Relaxed structures: In0.5Al0.125Ga0.375As/InAs0.1875P0.8125 on InP(001)

Each layer is strained to the substrate's lattice, and an alloy is one quasirandom cell.

A superlattice of the two layers (Al3As29Ga7In38P19), relaxed in r2SCAN:
96
Lattice="8.3226 0 0 0 8.3226 0 0 0 35.4405" pbc="T T T"
Al 4.19 4.185 0.68
In 4.181 8.305 0.718
In 8.287 4.218 0.774
In 8.298 8.258 0.76
As 2.209 4.172 2.116
As 6.105 4.256 2.225
As 6.227 8.22 2.343
As 2.09 8.32 2.258
In 2.125 2.133 3.738
In 6.202 2.116 3.743
Ga 6.189 6.198 3.73
In 2.131 6.198 3.751
As 8.212 6.136 5.126
As 0.003 2.19 5.247
As 4.274 6.242 5.267
As 4.163 2.08 5.371
Ga 4.194 4.192 6.649
Ga 8.282 4.201 6.626
In 8.284 8.289 6.636
Al 4.195 8.294 6.657
As 2.076 4.262 7.934
As 6.24 4.163 8.043
As 2.184 8.216 8.037
As 6.134 0.005 8.146
In 2.117 2.111 9.447
Ga 2.118 6.204 9.424
Ga 6.211 6.212 9.438
Ga 6.208 2.116 9.454
As 0.004 6.236 10.714
As 8.215 2.077 10.832
As 4.163 6.125 10.838
As 4.273 2.191 10.957
In 8.288 4.198 12.337
In 4.201 8.28 12.341
In 8.274 8.276 12.337
Al 4.196 4.199 12.367
As 2.173 4.163 13.746
As 2.074 0.005 13.83
As 6.151 4.279 13.859
As 6.241 8.21 13.967
In 2.099 2.106 15.357
In 6.225 2.115 15.351
In 2.089 6.223 15.35
Ga 6.231 6.21 15.378
As 4.255 6.228 16.82
As 8.227 6.208 16.807
As 4.165 2.095 16.93
As 8.32 2.113 16.892
In 4.221 8.288 18.412
In 8.259 8.301 18.383
In 4.172 4.198 18.455
In 8.311 4.184 18.465
P 2.086 4.194 19.914
P 6.236 4.177 19.929
As 2.075 8.289 19.891
P 6.245 8.307 19.934
In 2.123 2.114 21.377
In 6.204 2.089 21.367
In 6.243 6.233 21.418
In 2.08 6.208 21.463
P 4.169 2.095 22.885
As 8.319 2.093 22.884
P 4.176 6.229 22.902
P 8.308 6.224 22.904
In 4.201 0.004 24.339
In 4.167 4.159 24.387
In 8.32 4.194 24.424
In 8.283 8.284 24.376
P 2.089 4.167 25.871
P 6.236 4.165 25.869
As 2.09 8.319 25.868
P 6.233 8.318 25.868
In 6.246 2.085 27.327
In 6.24 6.237 27.336
In 2.078 2.12 27.375
In 2.082 6.204 27.384
P 4.177 2.094 28.808
P 8.308 2.087 28.824
P 4.176 6.229 28.813
P 8.309 6.236 28.83
In 4.196 8.321 30.244
In 8.287 0.004 30.292
In 4.17 4.164 30.286
In 8.315 4.158 30.303
As 2.105 0.005 31.795
P 2.091 4.159 31.751
P 6.234 4.167 31.755
P 6.216 8.318 31.775
In 6.184 2.095 33.213
In 6.222 6.229 33.237
In 2.146 2.143 33.292
In 2.102 6.183 33.28
As 8.296 2.083 34.73
P 8.311 6.233 34.684
P 4.199 2.184 34.809
P 4.176 6.144 34.765
